Relaxed surfaces of Na6ZnO4 (P63mc)

Miller indices refer to the conventional cell with roughly a = 7.5 Å, c = 5.8 Å. A slab's termination, or an adsorbate's site, needn't be the most stable one. Unless it was free, the lattice is the bulk crystal's, which may come from another functional.

A (11-22) slab (60 Na, 40 O and 10 Zn atoms), relaxed in r2SCAN with the first 44 atoms held:
110
Lattice="9.5083 0 0 0 13.0325 0 0 0 26.3205" pbc="T T F"
Na 8.381 0.927 11.028
Na 3.627 5.589 11.028
Na 1.756 0.474 11.234
Na 6.511 6.042 11.234
O 4.431 7.746 11.212
O 9.185 11.803 11.212
O 4.037 1.23 11.516
O 8.791 5.287 11.516
Na 2.356 8.37 12.01
Na 7.111 11.178 12.01
Na 0.593 3.021 12.133
Na 5.347 3.495 12.133
O 7.326 8.688 12.288
O 2.571 10.86 12.288
O 7.5 2.459 12.514
O 2.746 4.057 12.514
Na 9.451 9.537 12.635
Na 4.697 10.011 12.635
Na 5.84 0.927 12.992
Zn 3.146 2.172 13.033
Zn 7.9 4.344 13.033
Na 1.086 5.589 12.992
Na 5.404 7.443 13.329
Na 0.65 12.105 13.329
O 1.454 1.23 13.512
O 6.208 5.287 13.512
Na 8.288 6.99 13.534
Na 3.533 12.559 13.534
O 1.06 7.746 13.816
O 5.814 11.803 13.816
Na 8.888 1.854 14.31
Na 4.133 4.662 14.31
Na 7.124 9.537 14.433
Na 2.37 10.011 14.433
O 4.348 2.172 14.589
O 9.103 4.344 14.589
O 4.523 8.976 14.814
O 9.277 10.573 14.814
Na 6.474 3.021 14.935
Na 1.72 3.495 14.935
Na 2.863 7.443 15.292
Zn 0.169 8.688 15.333
Zn 4.923 10.86 15.333
Na 7.617 12.105 15.292
Na 6.352 2.451 7.291
Na 1.585 4.094 7.301
Na 2.459 10.464 7.573
O 8.077 10.714 7.835
O 4.106 2.487 7.898
O 8.86 4.031 7.888
O 3.805 8.782 7.853
Na 5.992 9.522 7.896
Na 8.803 8.701 7.962
Na 2.563 0.953 8.444
Na 7.336 5.571 8.428
Zn 8.975 2.306 8.612
Zn 4.202 4.21 8.593
Na 6.673 12.132 8.715
Na 9.464 12.234 8.719
Na 2.19 7.548 8.758
O 7.414 1.287 8.94
O 2.682 5.286 8.925
Na 4.825 7.086 8.857
O 7.088 7.659 9.24
O 2.241 11.948 9.262
Na 5.377 1.825 9.769
Na 0.634 4.727 9.765
O 0.842 2.159 9.916
O 5.594 4.44 9.883
Na 3.681 9.637 9.886
Na 8.241 10.089 9.982
O 0.919 8.944 10.157
O 5.747 10.6 10.289
Na 2.848 2.964 10.441
Na 7.602 3.556 10.427
Zn 6.127 8.686 10.716
Zn 1.362 10.838 10.678
Na 4.06 12.096 10.728
Na 8.826 7.465 10.782
Na 2.143 0.741 15.653
Na 7.158 5.679 15.683
Na 5.312 0.397 15.758
Na 0.542 6.119 15.811
O 3.203 11.792 15.796
O 8.01 7.769 15.86
O 7.598 1.395 16.119
O 2.797 5.105 16.216
Na 8.758 3.398 16.619
Na 5.948 8.422 16.716
O 1.436 8.576 16.813
Na 1.16 11.004 16.776
O 6.028 10.899 16.895
O 1.421 2.485 16.998
Na 3.725 2.569 16.967
O 6.601 4.078 17.23
Na 3.589 9.277 17.228
Na 8.135 10.198 17.167
Zn 6.429 2.223 17.489
Zn 1.569 4.288 17.512
Na 4.732 5.386 17.499
Na 0.008 0.92 17.766
Na 9.19 7.636 17.895
Na 4.183 12.126 17.872
O 5.137 1.04 17.984
O 4.529 7.436 18.008
O 9.116 11.9 18.02
O 0.283 5.495 18.113
Na 2.409 6.925 18.174
Na 6.999 12.496 18.245
Na 7.767 5.011 18.876

A (21-32) slab (72 Na, 48 O and 12 Zn atoms), relaxed in r2SCAN with the first 50 atoms held:
132
Lattice="9.5083 0 0 2.4003 15.9528 0 0 0 26.2003" pbc="T T F"
Na 3.611 0.16 11.049
O 5.471 6.027 11.168
Na 3.598 14.799 11.212
O 2.009 7.608 11.274
O 8.137 15.219 11.256
Na 7.752 5.247 11.373
Na 5.375 10.443 11.471
Na 5.445 3.79 11.739
Zn 6.362 7.672 11.864
O 9.914 10.344 11.882
Na 8.952 12.449 11.92
Na 2.327 11.961 12.014
Na 1.184 1.584 12.244
O 3.786 2.263 12.232
O 9.831 3.843 12.338
Na 5.938 1.197 12.518
Zn 8.139 2.797 12.49
Na 3.668 6.632 12.548
O 6.671 11.995 12.586
Na 7.788 9.85 12.654
O 8.054 7.179 12.799
Na 10.058 14.802 12.823
Na 3.034 9.463 12.928
O 4.894 15.33 13.047
Na 10.129 8.149 13.091
O 5.16 8.569 13.135
O 8.54 0.958 13.153
Na 7.175 14.55 13.252
Na 2.398 3.793 13.35
Na 4.869 13.093 13.618
Zn 3.385 1.022 13.743
O 6.937 3.694 13.761
Na 5.975 5.799 13.799
Na 8.858 5.311 13.893
Na 10.116 10.887 14.123
O 3.209 11.566 14.111
O 9.255 13.146 14.217
Na 5.362 10.5 14.397
Zn 7.562 12.1 14.369
Na 3.092 15.935 14.427
Na 4.811 3.2 14.533
O 3.694 5.345 14.465
O 5.077 0.529 14.678
Na 7.081 8.152 14.702
Na 9.565 2.813 14.807
O 1.917 8.681 14.926
Na 7.152 1.499 14.97
O 2.183 1.92 15.014
O 7.963 10.261 15.032
Na 4.198 7.9 15.131
Na 8.184 1.374 7.378
Na 1.991 2.913 7.596
O 9.147 3.292 7.678
Na 8.763 8.038 7.799
Na 2.732 9.443 7.99
Na 7.226 14.267 8.153
Zn 9.735 4.938 8.355
O 4.166 7.715 8.375
O 3.666 1.563 8.501
O 9.708 15.707 8.552
Na 7.243 4.023 8.747
Na 5.343 9.608 8.7
Zn 2.435 0.23 8.841
Na 2.301 15.016 8.816
O 10.179 9.299 8.853
O 8.457 6.158 9.03
Na 1.933 7.146 8.971
O 1.964 4.743 9.124
Na 6.299 7.018 9.171
O 5.05 14.342 9.249
Na 4.014 5.62 9.264
Na 10.421 11.804 9.262
Na 5.74 1.152 9.437
O 8.363 12.685 9.393
Na 3.748 12.565 9.494
Na 8.297 10.501 9.848
Zn 9.31 14.323 9.886
O 0.989 0.844 9.992
Na 9.479 2.841 9.992
Na 2.851 2.819 10.226
O 3.363 10.47 10.177
O 6.748 8.947 10.328
O 7.222 2.77 10.646
Na 8.888 7.886 10.631
Na 4.104 8.207 10.552
Zn 1.598 9.474 10.605
O 11.194 13.655 10.564
Na 8.18 0.612 10.714
Na 6.658 13.346 10.719
Na 1.183 5.511 11.157
Na 11.303 13.15 15.344
O 6.284 12.995 15.509
Zn 2.789 10.248 15.676
Na 5.402 15.123 15.67
O 9.652 4.82 15.832
Na 8.159 14.595 15.825
Na 7.18 4.253 16.024
O 6.279 6.529 15.98
Na 2.273 3.942 16.137
Na 1.583 6.66 16.081
Zn 4.615 5.447 16.263
Na 4.139 12.519 16.328
O 3.193 14.701 16.406
O 4.563 9.883 16.548
Na 4.127 1.532 16.629
Na 9.85 9.287 16.645
O 8.461 1.963 16.703
Na 9.146 12.218 16.668
Na 6.448 11.092 16.802
O 11.158 11.294 16.845
O 5.027 3.606 16.921
Na 8.38 6.361 17.036
Na 10.827 15.743 17.231
Na 1.41 1.299 17.309
Zn 9.32 3.58 17.455
Na 5.419 8.03 17.462
O 9.317 14.183 17.699
O 4.001 6.326 17.939
O 5.688 15.837 17.865
O 9.979 7.503 17.996
Na 6.815 2.604 18.13
Zn 4.47 14.489 18.1
O 1.517 3.474 18.249
Na 3.38 10.83 18.319
Na 11.303 13.192 18.266
O 7.93 4.535 18.422
Na 6.009 5.412 18.499
Na 3.481 4.166 18.61
Na 2.474 7.669 18.638
O 4.038 12.834 18.681
Na 7.432 14.701 18.69
Na 9.861 5.478 19.137

A (11-21) slab (48 Na, 32 O and 8 Zn atoms), relaxed in r2SCAN with the first 32 atoms held:
88
Lattice="9.5083 0 0 0.5769 9.4908 0 0 0 27.339" pbc="T T F"
Na 5.334 3.746 11.571
Na 1.756 5.801 11.613
Na 8.381 5.341 11.802
O 8.7 0.928 11.939
O 0.794 3.73 11.993
Na 0.65 8.287 12.033
O 5.814 8.849 12.148
O 4.037 5.488 12.356
Zn 4.346 1.108 12.504
Na 3.533 8.125 12.503
Na 2.92 3.399 12.848
Na 5.84 6.769 13.15
Na 7.674 3.074 13.192
Na 7.04 0.223 13.381
O 2.654 0.809 13.518
Na 0.579 1.818 13.612
O 5.549 2.239 13.572
O 1.454 6.939 13.727
O 7.5 5.369 13.936
Na 0.593 4.706 14.082
Zn 3.146 5.944 14.083
Na 5.347 4.381 14.427
Na 8.888 7.091 14.729
Na 5.31 9.146 14.772
Na 2.427 8.686 14.96
O 2.746 4.272 15.097
Na 3.627 2.14 15.191
O 4.348 7.075 15.151
O 8.791 2.702 15.306
O 7.591 8.832 15.515
Na 6.511 1.978 15.662
Zn 7.9 4.452 15.662
Na 3.337 7.659 7.47
O 3.74 0.324 7.671
Na 1.601 0.845 7.696
O 1.137 8.363 7.787
Na 8.525 7.943 7.853
Zn 5.901 8.915 7.99
Na 7.953 2.227 8.375
Na 4.781 2.022 8.634
O 5.709 7.192 8.748
O 6.801 0.387 8.751
O 0.51 2.242 9.216
Na 9.77 4.669 9.191
O 2.288 5.501 9.24
Na 7.025 5.54 9.284
Zn 1.388 7.197 9.286
Na 9.194 0.079 9.621
Na 2.396 3.409 9.912
Na 4.29 9.275 10.001
O 8.958 6.777 10.093
Na 4.059 6.408 10.158
O 7.375 3.59 10.418
Na 7.122 8.127 10.404
O 2.373 8.309 10.641
Na 6.543 1.356 10.846
O 3.983 2.034 10.798
Zn 9.091 2.637 10.905
Na 1.746 1.072 11.243
Na 6.437 6.756 15.957
Na 8.907 0.574 16.177
Na 1.727 6.42 16.358
Na 1.071 3.634 16.554
O 6.216 4.25 16.732
Na 4.126 5.226 16.741
O 9.081 5.59 16.746
O 4.417 0.846 16.883
O 1.567 8.666 17.009
Na 4.017 8.101 17.248
Zn 6.69 9.293 17.222
Na 9.005 7.767 17.465
Na 2.222 0.966 17.764
Na 5.453 2.586 17.945
Na 8.462 2.622 18.083
Na 7.234 5.708 18.246
O 6.211 7.711 18.353
O 6.966 1.03 18.519
O 2.857 6.024 18.476
O 1.088 2.808 18.746
Na 0.593 5.347 18.863
Zn 1.836 7.839 18.928
Na 4.665 0.258 19.278
Na 2.744 4.027 19.414
O 9.625 7.39 19.6
O 3.222 9.03 19.604
Na 4.404 7.086 19.693
Na 7.904 8.65 19.784
Na 0.963 0.951 20.082

A (0001) slab (24 Na, 16 O and 4 Zn atoms), relaxed in r2SCAN with the first 16 atoms held:
44
Lattice="7.5243 0 0 -3.7622 6.5163 0 0 0 25.4649" pbc="T T F"
O 0 4.344 10.668
O 2.13 1.23 10.953
O 5.394 1.23 10.953
O 3.762 4.057 10.953
Zn 3.762 2.172 11.609
Na -1.471 3.495 12.242
Na 1.471 3.495 12.242
Na 0 6.042 12.242
Na 1.606 0.927 13.223
Na 5.919 0.927 13.223
Na 3.762 4.662 13.223
O 3.762 2.172 13.575
O 0 2.459 13.86
O -1.632 5.287 13.86
O 1.632 5.287 13.86
Zn 0 4.344 14.515
Na 1.828 1.055 7.278
Na 5.697 1.055 7.278
Na 3.762 4.406 7.278
O 3.762 2.172 7.839
O 0 2.422 8.032
O -1.665 5.305 8.032
O 1.665 5.305 8.032
Zn 0 4.344 8.09
Na 3.762 0.38 9.263
Na 2.21 3.068 9.263
Na 5.315 3.068 9.263
Na 0 1.892 10.237
Na -2.124 5.57 10.237
Na 2.124 5.57 10.237
Na 3.762 0.394 14.949
Na 2.222 3.061 14.949
Na 5.302 3.061 14.949
Na 0 1.817 16.129
Na -2.188 5.608 16.129
Na 2.188 5.608 16.129
O 0 4.344 16.614
O 2.144 1.238 16.746
O 5.38 1.238 16.746
O 3.762 4.04 16.746
Zn 3.762 2.172 16.951
Na -1.66 3.386 17.961
Na 1.66 3.386 17.961
Na 0 6.261 17.961

A (30-31) slab (72 Na, 48 O and 12 Zn atoms), relaxed in r2SCAN with the first 50 atoms held:
132
Lattice="7.5243 0 0 3.7622 18.6171 0 0 0 26.8793" pbc="T T F"
Na 2.156 6.216 11.331
Na 5.368 6.216 11.331
O 3.762 15.909 11.305
O 1.632 0.612 11.539
O 5.892 0.612 11.539
Na 3.762 9.263 11.479
Zn 7.524 10.585 11.634
O 7.524 16.076 11.673
Na 7.524 18.414 11.901
Na 2.156 2.844 12.05
Na 5.368 2.844 12.05
Na 6.054 14.198 12.077
Na 8.995 14.198 12.077
O 3.762 12.794 12.153
Na 7.524 4.806 12.299
O 5.892 9.641 12.287
O 9.157 9.641 12.287
O 7.524 12.426 12.322
Na 7.524 7.861 12.429
Zn 7.524 0.896 12.651
Na 5.233 17.086 12.651
Na 9.816 17.086 12.651
O 7.524 2.738 13.339
Na 5.368 11.661 13.365
Na 9.681 11.661 13.365
Na 3.762 14.709 13.514
O 1.632 6.057 13.574
O 5.892 6.057 13.574
O 3.762 2.904 13.708
Zn 7.524 16.03 13.669
Na 3.762 5.242 13.936
Na 2.292 1.026 14.112
Na 5.233 1.026 14.112
Na 2.156 8.29 14.085
Na 5.368 8.29 14.085
O 3.762 18.239 14.187
Na 7.524 10.252 14.334
O 5.892 15.086 14.322
O 9.157 15.086 14.322
O 7.524 17.872 14.357
Na 7.524 13.306 14.463
Na 1.471 3.915 14.685
Na 6.054 3.915 14.685
Zn 7.524 6.341 14.686
O 7.524 8.183 15.374
Na 5.368 17.107 15.4
Na 9.681 17.107 15.4
Na 7.524 1.537 15.549
O 5.892 11.503 15.608
O 9.157 11.503 15.608
Na 7.524 7.404 7.078
Na 7.524 18.271 7.42
Na 1.509 3.188 7.703
Na 6.015 3.188 7.703
O 7.524 5.121 7.717
O 1.981 8.305 7.755
O 5.543 8.305 7.755
Zn 3.762 18.432 7.78
Na 5.878 10.435 8.038
Na 9.171 10.435 8.038
O 3.762 2.013 8.2
Na 3.762 15.721 8.202
O 7.524 1.61 8.314
Na 3.762 12.679 8.338
O 5.352 17.47 8.259
O 9.696 17.47 8.259
Zn 3.762 8.572 8.367
Na 2.064 6.236 8.543
Na 5.46 6.236 8.543
O 3.762 10.533 9.111
Na 2.099 0.922 9.259
Na 5.425 0.922 9.259
O 5.368 13.786 9.5
O 9.681 13.786 9.5
Na 3.762 3.7 9.63
Zn 7.524 5.059 9.638
O 7.524 10.685 9.64
Na 7.524 13.05 9.573
Na 5.979 15.996 9.87
Na 9.07 15.996 9.87
Na 6.119 8.629 9.982
Na 8.929 8.629 9.982
O 3.762 7.307 10.063
O 1.66 4.178 10.33
O 5.864 4.178 10.33
Na 3.762 17.946 10.324
Na 7.524 2.461 10.361
O 7.524 6.834 10.499
Na 5.27 11.658 10.577
Na 9.779 11.658 10.577
Zn 3.762 14.106 10.6
Zn 3.762 2.896 15.69
O 3.762 8.339 15.726
Na 3.762 10.64 15.89
Na 5.31 13.67 16.025
Na 9.739 13.67 16.025
O 7.524 5.044 16.23
Na 2.287 6.511 16.172
Na 5.237 6.511 16.172
Na 7.524 15.601 16.293
Na 3.762 0.243 16.411
O 2.13 1.935 16.43
O 5.394 1.935 16.43
Na 6.083 9.312 16.694
Na 8.966 9.312 16.694
O 3.762 4.578 16.775
Zn 7.524 11.763 16.77
Na 1.57 3.985 17.366
Na 5.955 3.985 17.366
O 7.524 13.636 17.414
Zn 3.762 8.361 17.736
O 5.881 16.787 17.697
O 9.168 16.787 17.697
Na 7.524 6.92 17.757
O 3.762 13.82 17.847
Na 3.762 16.104 17.83
Na 5.22 11.868 18.138
Na 9.829 11.868 18.138
Na 1.691 0.45 18.256
Na 5.834 0.45 18.256
Na 3.762 2.448 18.254
O 2.114 7.413 18.278
O 5.41 7.413 18.278
O 7.524 10.455 18.274
O 3.762 10.196 18.425
Zn 7.524 17.304 18.546
Na 5.862 14.63 18.57
Na 9.187 14.63 18.57
Na 3.762 5.974 18.787
O 3.762 0.469 19.05
Na 5.788 9.324 19.376
Na 9.261 9.324 19.376

A (21-31) slab (60 Na, 40 O and 10 Zn atoms), relaxed in r2SCAN with the first 46 atoms held:
110
Lattice="9.5083 0 0 4.1309 13.2183 0 0 0 27.4437" pbc="T T F"
Na 8.381 6.696 11.442
Na 6.547 2.622 11.54
Na 3.533 9.567 11.458
O 1.995 0.105 11.634
Na 5.334 5.092 11.599
Na 10.665 12.924 11.774
O 4.037 6.971 11.946
Na 7.617 11.32 11.931
O 12.739 11.921 11.924
Na 1.793 2.389 11.953
O 10.303 5.178 12.012
Na 5.84 8.405 12.41
O 8.7 2.444 12.63
Na 2.92 5.06 12.922
O 10.962 8.708 12.929
Zn 4.346 2.753 13.135
Na 9.582 0.396 13.23
O 5.237 0.969 13.207
Na 7.674 4.827 13.334
Na 5.31 11.101 13.417
O 7.5 7.233 13.507
Zn 3.146 7.826 13.513
Na 2.957 0.351 13.726
Na 11.935 10.699 13.71
Na 10.101 6.625 13.808
O 5.549 4.107 13.902
Na 8.888 9.095 13.866
Na 10.088 3.708 14.042
Na 7.04 2.104 14.198
O 2.654 2.706 14.191
Na 5.347 6.391 14.221
O 7.591 10.974 14.213
O 4.348 9.18 14.28
Na 9.394 12.407 14.678
O 2.746 6.446 14.897
Na 6.474 9.063 15.19
O 5.008 12.71 15.197
Zn 7.9 6.756 15.403
Na 3.627 4.398 15.498
O 8.791 4.971 15.475
Na 11.228 8.829 15.602
Na 4.734 1.885 15.684
O 11.054 11.236 15.775
Zn 6.7 11.829 15.781
Na 1.85 1.483 15.978
Na 6.511 4.353 15.994
Na 12.837 13.052 7.231
O 10.855 12.369 7.498
Na 10.07 10.516 8.247
Zn 5.589 0.279 8.408
O 3.864 0.99 8.594
Na 1.703 1.394 8.829
Na 4.472 10.307 8.757
O 2.258 6.219 8.949
Zn 11.01 7.909 8.856
Na 7.775 3.063 8.993
O 4.636 12.535 8.957
Na 9.519 5.575 9.112
Na 7.129 12.264 9.185
Na 4.815 2.824 9.278
O 12.046 9.418 9.347
O 9.919 3.053 9.647
Na 11.803 11.975 9.588
Na 4.073 7.251 9.67
O 9.272 7.901 9.677
O 6.685 1.25 9.824
Na 7.698 9.439 9.837
Na 2.273 4.321 10.039
O 9.05 11.351 10.241
Na 8.944 1.092 10.547
O 7.389 4.698 10.687
O 5.757 10.121 10.836
Zn 4.948 12.004 10.845
Na 4.148 0.843 10.937
Na 10.298 9.659 10.955
Na 11.286 6.985 11.231
O 3.921 3.308 11.291
Zn 9.093 3.842 11.251
Na 4.108 10.625 16.048
Na 12.428 13.167 16.122
Na 10.61 6.097 16.308
O 6.935 1.78 16.421
Na 4.127 7.677 16.37
O 6.251 6.778 16.545
O 9.134 7.934 16.496
Na 8.985 10.381 16.48
O 7.892 13.142 16.583
Na 8.75 3.081 16.983
O 6.245 10.526 17.285
Na 10.091 13.104 17.329
O 4.25 3.511 17.514
O 2.881 9.028 17.625
Na 7.167 8.547 17.71
Zn 11.472 10.804 17.695
Na 8.164 5.823 17.758
Na 5.127 12.899 17.756
O 0.979 1.9 18.021
Zn 6.077 2.588 18.194
Na 5.375 5.285 18.284
Na 3.636 1.408 18.377
O 7.241 4.073 18.441
O 12.638 12.169 18.448
Na 2.229 3.582 18.486
Na 10.373 8.56 18.474
Na 7.835 11.714 18.502
O 9.738 10.674 18.633
Na 4.407 10.235 18.735
Na 8.383 1.291 18.962
O 5.711 1.024 19.233
Na 10.71 12.319 19.889

A (22-41) slab (72 Na, 48 O and 12 Zn atoms), relaxed in r2SCAN with the first 55 atoms held:
132
Lattice="13.0325 0 0 6.5163 12.2199 0 0 0 27.1772" pbc="T T F"
O 11.803 1.714 11.411
Na 4.662 7.142 11.452
Na 10.011 12.192 11.54
O 15.205 7.477 11.56
O 8.976 7.747 11.648
Na 0.927 0.947 11.714
Na 3.021 2.99 11.654
Zn 10.86 8.371 11.849
O 5.287 1.561 11.884
Na 13.507 8.974 12.044
Na 5.589 3.882 12.085
O 14.262 4.48 12.306
Na 8.37 9.907 12.346
Na 9.537 2.737 12.435
Na 10.011 5.755 12.549
O 10.86 10.242 12.455
O 17.089 10.513 12.542
Na 12.105 3.713 12.608
Zn 15.205 11.137 12.744
O 7.746 4.326 12.779
Na 12.559 11.739 12.939
Na 7.443 6.648 12.979
Na 11.178 0.453 13.241
O 11.803 7.245 13.201
O 8.688 0.787 13.35
Na 3.495 5.503 13.33
O 2.459 1.058 13.437
Na 16.054 8.521 13.443
Na 13.96 6.478 13.503
Zn 4.344 1.682 13.639
O 5.287 7.092 13.674
Na 6.99 2.285 13.834
Na 5.589 9.413 13.874
Na 1.854 3.218 14.136
O 14.262 10.01 14.095
O 4.344 3.553 14.244
Na 9.537 8.268 14.225
O 10.573 3.824 14.332
Na 10.011 11.286 14.338
Na 12.105 9.243 14.398
Zn 8.688 4.447 14.534
O 7.746 9.857 14.569
Na 6.042 5.05 14.729
Na 7.443 12.178 14.769
O 5.287 0.556 14.99
Na 11.178 5.984 15.031
O 8.688 6.318 15.139
Na 16.528 11.033 15.119
Na 9.537 1.832 15.233
O 15.492 6.589 15.227
Na 13.96 12.009 15.293
Zn 4.344 7.213 15.429
O 11.803 0.403 15.464
Na 6.99 7.815 15.624
Na 12.105 2.724 15.664
Na 13.446 2.073 6.943
O 1.167 0.171 7.453
Na 10.21 1.311 7.994
Na 6.704 10.645 8.201
O 15.41 8.98 8.338
O 11.918 2.738 8.372
Na 12.194 4.904 8.476
Zn 17.137 9.642 8.471
Zn 2.534 0.307 8.673
Na 14.837 11.091 8.757
O 17.399 11.485 8.816
Na 2.873 3.973 8.948
Na 16.43 7.003 8.958
Na 13.699 7.781 8.99
O 14.221 5.498 9.232
O 10.7 11.82 9.238
Na 12.797 0.767 9.272
O 5.165 8.487 9.596
Na 4.675 1.649 9.75
O 2.289 1.957 9.838
Na 9.718 9.938 9.763
O 9.027 2.134 9.917
Na 10.088 6.775 9.853
Zn 10.854 2.888 10.017
O 11.74 8.244 10.096
Na 13.546 3.361 10.2
Na 12.204 10.545 10.184
Na 7.259 8.467 10.253
O 7.644 10.771 10.429
Na 8.411 4.193 10.507
O 10.771 4.78 10.609
Na 10.037 0.263 10.739
Na 15.88 9.369 10.694
O 4.026 4.981 10.761
Na 18.497 10.546 10.779
Zn 15.189 5.628 10.962
O 14.268 11.027 11.011
Na 7.417 1.091 11.12
Na 12.609 6.226 11.1
Na 14.922 8.763 15.773
Na 2.981 1.611 16.03
O 7.8 3.367 16.003
Na 3.369 4.509 16.16
O 10.653 9.342 16.165
Na 5.597 2.495 16.274
O 14.242 3.157 16.275
O 17.167 8.993 16.349
Zn 8.752 9.968 16.401
Na 6.003 10.558 16.484
Na 13.823 5.421 16.612
Na 10.156 4.275 16.842
Na 11.08 11.535 16.786
O 5.266 6.14 16.871
O 15.526 12.136 16.904
Na 7.339 5.332 16.989
O 8.775 11.828 17.039
Na 9.528 7.394 17.053
Zn 10.877 0.552 17.237
O 11.593 5.96 17.25
Na 13.509 1.135 17.328
Na 11.968 8.069 17.51
Na 16.116 6.966 17.601
O 7.705 8.793 17.569
Na 8.546 1.937 17.763
O 10.838 2.41 17.839
O 3.966 2.637 17.827
Na 5.696 8.108 17.975
Na 16.486 10.49 18.087
Zn 2.025 3.338 18.189
O 15.276 5.224 18.378
O 18.413 11.563 18.45
Na 12.472 4.039 18.57
Na 4.4 4.623 18.673
Na 7.458 10.76 18.748
Na 2.914 1.025 18.964
O 14.024 2.146 19.273
Na 12.042 1.285 19.629

A (11-20) slab (36 Na, 24 O and 6 Zn atoms), relaxed in r2SCAN:
66
Lattice="5.8132 0 0 0 13.0325 0 0 0 26.657" pbc="T T F"
Na 2.775 5.601 7.481
Na 5.681 7.431 7.481
Na 5.184 3.516 8.118
O 0.63 5.41 8.059
O 3.536 7.622 8.059
Na 2.277 9.516 8.118
O 3.346 4.219 9.408
O 0.439 8.813 9.408
Na 2.79 1.932 9.59
Zn 1.38 4.346 9.553
Na 4.794 5.993 9.601
Na 1.887 7.039 9.601
Zn 4.287 8.686 9.553
Na 5.697 11.101 9.59
O 0.638 2.51 9.706
O 3.545 10.523 9.706
Na 4.836 3.482 11.043
Na 1.93 9.55 11.043
Na 5.748 0.901 11.12
Na 2.841 12.132 11.12
O 0.71 5.304 11.219
O 3.616 7.728 11.219
O 3.49 1.244 11.683
O 0.584 11.789 11.683
Na 2.913 5.611 11.773
Na 0.006 7.422 11.773
Na 1.859 3.006 11.879
Na 4.766 10.026 11.879
Na 1.876 0.467 13.329
O 0.302 2.16 13.329
Zn 4.16 2.166 13.329
O 3.539 4.062 13.329
Na 0.007 4.649 13.329
Na 2.913 8.384 13.329
O 0.632 8.97 13.329
Zn 1.253 10.867 13.329
O 3.209 10.873 13.329
Na 4.783 12.565 13.329
Na 1.859 3.006 14.778
Na 4.766 10.026 14.778
Na 2.913 5.611 14.884
Na 0.006 7.422 14.884
O 3.49 1.244 14.974
O 0.584 11.789 14.974
O 0.71 5.304 15.438
O 3.616 7.728 15.438
Na 5.748 0.901 15.537
Na 2.841 12.132 15.537
Na 4.836 3.482 15.614
Na 1.93 9.55 15.614
O 0.638 2.51 16.951
O 3.545 10.523 16.951
Na 2.79 1.932 17.067
Zn 1.38 4.346 17.104
Na 4.794 5.993 17.056
Na 1.887 7.039 17.056
Zn 4.287 8.686 17.104
Na 5.697 11.101 17.067
O 3.346 4.219 17.249
O 0.439 8.813 17.249
Na 5.184 3.516 18.539
Na 2.277 9.516 18.539
O 0.63 5.41 18.598
O 3.536 7.622 18.598
Na 2.775 5.601 19.176
Na 5.681 7.431 19.176

A (21-30) slab (60 Na, 40 O and 10 Zn atoms), relaxed in r2SCAN with the first 66 atoms held:
110
Lattice="5.8132 0 0 0 19.9075 0 0 0 30.4932" pbc="T T F"
O 3.547 16.447 11.691
Na 0.004 6.711 11.903
Na 4.836 18.796 11.911
O 3.547 6.117 12.017
O 0.641 14.032 12.156
Na 4.836 12.242 12.336
Na 0.004 16.249 12.263
O 0.356 4.266 12.373
Zn 4.203 4.266 12.373
Na 2.911 14.428 12.613
Na 1.929 2.598 12.694
Na 4.836 1.667 12.873
Na 0.004 9.746 12.954
Zn 1.296 0 13.194
O 3.262 0 13.194
Na 1.929 11.932 13.232
Na 2.911 7.925 13.304
O 3.547 10.142 13.411
O 0.641 18.057 13.55
Na 1.929 5.378 13.657
Na 2.911 17.462 13.665
O 0.641 7.727 13.876
O 3.547 3.649 14.154
Na 4.836 5.998 14.373
Na 0.004 13.821 14.366
O 3.547 13.227 14.48
O 0.641 1.234 14.619
Na 0.004 3.451 14.726
O 0.356 11.376 14.836
Zn 4.203 11.376 14.836
Na 4.836 19.352 14.799
Na 2.911 1.63 15.076
Na 1.929 9.708 15.157
Na 4.836 8.777 15.336
Na 0.004 16.855 15.417
Zn 1.296 7.11 15.657
O 3.262 7.11 15.657
Na 1.929 19.041 15.694
Na 2.911 15.035 15.767
O 3.547 17.252 15.874
O 0.641 5.259 16.013
Na 2.911 4.665 16.128
Na 1.929 12.487 16.12
O 0.641 14.837 16.339
O 3.547 10.759 16.617
Na 0.004 1.023 16.828
Na 4.836 13.108 16.836
O 3.547 0.429 16.943
O 0.641 8.344 17.082
Na 0.004 10.561 17.189
Na 4.836 6.554 17.262
O 0.356 18.486 17.299
Zn 4.203 18.486 17.299
Na 2.911 8.74 17.539
Na 1.929 16.818 17.62
Na 4.836 15.887 17.799
Na 0.004 4.058 17.88
Zn 1.296 14.22 18.12
O 3.262 14.22 18.12
Na 2.911 2.237 18.23
Na 1.929 6.244 18.157
O 3.547 4.454 18.337
O 0.641 12.369 18.476
Na 2.911 11.775 18.591
Na 1.929 19.597 18.583
O 0.641 2.039 18.802
Na 5.664 15.419 8.09
Na 2.256 17.585 8.318
Na 2.756 13.619 8.44
O 3.519 15.713 8.617
O 0.61 13.539 9.036
Na 5.165 11.689 9.469
Na 5.694 19.422 9.475
O 3.543 18.879 9.654
O 0.42 17.146 9.755
Zn 4.262 17.05 9.883
Na 1.869 15.443 10.242
Na 4.776 14.413 10.431
Na 5.681 2.686 10.61
O 3.325 12.644 10.621
Na 2.853 0.864 10.676
Na 2.264 4.804 10.737
Zn 1.357 12.782 10.711
O 3.516 2.973 11.042
Na 2.802 10.399 11.218
O 0.644 11.002 11.204
Na 1.965 18.203 11.19
O 0.614 0.63 11.382
O 3.52 17.856 19.111
Na 4.872 0.282 19.304
O 3.55 7.484 19.289
Na 5.709 8.086 19.275
O 0.609 15.512 19.452
Zn 4.263 5.703 19.782
Na 5.17 13.681 19.756
Na 5.76 17.621 19.817
O 0.418 5.841 19.872
Na 2.774 15.8 19.883
Na 1.869 4.073 20.062
Na 4.775 3.042 20.251
Zn 1.355 1.435 20.61
O 3.327 1.339 20.739
O 0.636 19.514 20.839
Na 2.259 6.796 21.025
Na 2.788 18.971 21.018
O 3.516 4.947 21.457
O 0.613 2.773 21.876
Na 5.663 4.867 22.053
Na 5.163 0.901 22.175
Na 2.758 3.066 22.403
